Relaxed crystal structures

Na5InO4 (P-42m), relaxed in r2SCAN:
{"group": "P-42m", "cell": {"a": 5.548, "c": 5.332}, "sites": [["In", "1a", 0, 0, 0], ["Na", "2e", 0.5, 0, 0], ["Na", "1d", 0.5, 0.5, 0], ["Na", "2f", 0.5, 0, 0.5], ["O", "4n", 0.23, 0.23, 0.2011]]}

Na5GaO4 (P-4m2), relaxed in r2SCAN:
{"group": "P-4m2", "cell": {"a": 7.257, "c": 5.345}, "sites": [["Ga", "1a", 0, 0, 0], ["Ga", "1c", 0.5, 0.5, 0.5], ["Na", "2g", 0, 0.5, 0.1056], ["Na", "4h", 0.2887, 0.2887, 0], ["Na", "4i", 0.2156, 0.2156, 0.5], ["O", "4j", 0.2259, 0, 0.1729], ["O", "4k", 0.2827, 0.5, 0.3068]]}

Na4CdO3 (P-1), relaxed in r2SCAN:
{"group": "P-1", "cell": {"a": 7.607, "b": 6.589, "c": 5.47, "alpha": 64.51, "beta": 90.55, "gamma": 104.5}, "sites": [["Cd", "2i", 0.1776, 0.1903, 0.9162], ["Na", "2i", 0.5366, 0.554, 0.7197], ["Na", "2i", 0.9743, 0.5681, 0.7107], ["Na", "2i", 0.6573, 0.1803, 0.8722], ["Na", "2i", 0.3103, 0.8836, 0.5909], ["O", "2i", 0.911, 0.1741, 0.0916], ["O", "2i", 0.425, 0.1686, 0.142], ["O", "2i", 0.2566, 0.5211, 0.5406]]}

Na4GeO4 (P-43m), relaxed in PBEsol:
{"group": "P-43m", "cell": {"a": 4.912}, "sites": [["Ge", "1a", 0, 0, 0], ["Na", "1b", 0.5, 0.5, 0.5], ["Na", "3c", 0, 0.5, 0.5], ["O", "4e", 0.2124, 0.2124, 0.2124]]}

K2Na8O5 (C2/m), relaxed in r2SCAN:
{"group": "C2/m", "cell": {"a": 14.327, "b": 3.946, "c": 9.7, "beta": 119.99}, "sites": [["K", "4i", 0.1004, 0, 0.167], ["Na", "4i", 0.714, 0, 0.0685], ["Na", "4i", 0.4605, 0, 0.2394], ["Na", "4i", 0.8998, 0, 0.3683], ["Na", "4i", 0.3088, 0, 0.4682], ["O", "4i", 0.1128, 0, 0.8953], ["O", "4i", 0.7261, 0, 0.3219], ["O", "2d", 0, 0.5, 0.5]]}
